Relaxed point defects in TlAcW2O8 (I-4)

Each is one defect in a periodic cell, named by the atoms that it adds and removes. Nearby atoms may have rearranged, and its site needn't be the most stable one. Unless it was free, the lattice is the bulk crystal's, which may come from another functional.

One Tl vacancy (Ac5O40Tl4W10), relaxed in r2SCAN:
59
Lattice="-8.4351 -2.8117 6.1332 -8.4351 -2.8117 -6.1332 2.8117 -8.4351 -6.1332" pbc="T T T"
O -6.883 -9.273 -10.147
W -5.624 -8.414 -9.204
Ac -8.377 -11.25 -9.137
O -4.776 -9.654 -8.266
O -6.46 -7.139 -8.267
O -7.79 -9.675 -7.205
O -2.116 -9.735 -7.161
O -9.106 -7.105 -7.174
O -3.472 -7.127 -7.141
Tl -11.254 -11.245 -6.137
W -8.437 -8.41 -6.146
W -2.787 -8.433 -6.12
Tl -5.622 -5.617 -6.129
O -12.765 -13.381 -5.102
O -9.743 -9.095 -5.126
O -4.052 -9.08 -5.062
O -1.481 -7.764 -5.092
O -7.135 -7.74 -5.105
O -9.729 -3.489 -5.102
O -9.731 -12.083 -4
O -12.788 -10.389 -4.018
O -7.216 -10.4 -4
O -9.705 -6.482 -4.018
O -4.091 -6.439 -4.009
O -7.176 -4.786 -4.014
O -1.533 -4.807 -4.009
W -8.456 -11.247 -3.063
Ac -5.626 -8.493 -3.129
Ac -11.247 -8.435 -3.067
W -8.435 -5.644 -3.071
W -2.812 -5.623 -3.067
Ac -5.681 -2.809 -3.004
O -9.293 -9.977 -2.115
O -3.649 -9.988 -2.119
O -13.2 -6.894 -2.115
O -7.599 -6.92 -2.133
O -1.996 -6.902 -2.124
O -9.282 -4.404 -2.133
O -3.628 -4.344 -2.124
O -6.268 -4.383 -1.072
O -6.301 -9.953 -1.032
O -4.953 -6.954 -1.041
O -16.192 -6.917 -1.032
O -10.587 -6.932 -1.008
O -11.942 -4.324 -1.028
Tl -8.437 -8.442 0.004
W -11.272 -5.625 0.013
W -5.622 -5.648 -0.013
Tl -2.805 -2.813 -0.004
W 0 0 0
O -12.577 -6.294 1.041
O -6.923 -6.319 1.028
O -4.315 -4.963 1.008
O -10.006 -4.979 1.072
O -6.843 -3.659 2.133
O -4.327 -1.975 2.133
Ac -8.432 -5.566 3.004
W -5.603 -2.811 3.071
O -10.409 -4.071 4.014
